Relaxed point defects in SeAgLi (F-43m)

Each is one defect in a periodic cell, named by the atoms that it adds and removes. Nearby atoms may have rearranged, and its site needn't be the most stable one. Unless it was free, the lattice is the bulk crystal's, which may come from another functional.

One Ag vacancy (Ag19Li20Se20), relaxed in r2SCAN:
59
Lattice="-3.1133 6.2266 9.3399 9.3399 6.2266 3.1133 3.1133 6.2266 -9.3399" pbc="T T T"
Li 4.668 7.783 -4.844
Li 1.56 4.67 -4.67
Li 7.783 10.896 -4.673
Ag 10.899 10.886 -4.686
Se 3.11 6.232 -3.139
Se 6.225 9.347 -3.124
Se 9.35 12.446 -3.115
Ag 1.572 4.68 -1.554
Li 1.548 7.777 -1.564
Ag 4.657 7.788 -1.589
Li 7.783 7.8 -1.557
Ag 1.539 10.892 -1.557
Li 4.667 10.897 -1.557
Ag 7.783 10.897 -1.557
Li 7.783 13.993 -1.557
Ag 10.898 14.033 -1.572
Li 4.631 4.639 -1.534
Se 3.124 3.138 -0.013
Se 6.222 6.242 -0.02
Se 3.112 9.336 -0.005
Se 9.341 9.347 0.01
Se 6.216 12.446 0.001
Se 9.32 15.551 0.005
Ag 4.671 4.674 1.539
Li 4.677 7.79 1.548
Li 1.557 4.518 1.557
Ag 1.557 7.783 1.557
Ag 7.799 7.76 1.558
Ag 4.667 10.886 1.572
Li 7.783 10.896 1.56
Li 1.557 11.048 1.557
Li 4.495 14.01 1.559
Ag 7.751 14.005 1.57
Se -0.011 3.138 3.126
Se 3.118 6.23 3.112
Se 0.002 9.336 3.118
Se 6.253 9.334 3.11
Se 3.126 12.429 3.124
Se 9.335 12.457 3.115
Se 6.201 15.561 3.117
Se 9.327 18.656 3.102
Li -1.518 4.639 4.648
Li 4.648 10.927 4.631
Ag 1.541 4.68 4.667
Ag -1.543 7.788 4.702
Li 1.566 7.777 4.677
Ag 4.702 7.778 4.657
Li 7.958 7.783 4.668
Ag 1.575 10.892 4.671
Ag 7.783 10.901 4.688
Ag 4.654 13.987 4.668
Li 7.776 14.016 4.679
Se 3.133 9.324 6.222
Se 6.231 12.469 6.247
Se 0.004 6.232 6.253
Ag 1.555 7.807 7.799
Ag 4.67 10.897 7.783
Li -1.555 7.783 7.958
Li 4.692 10.927 10.935
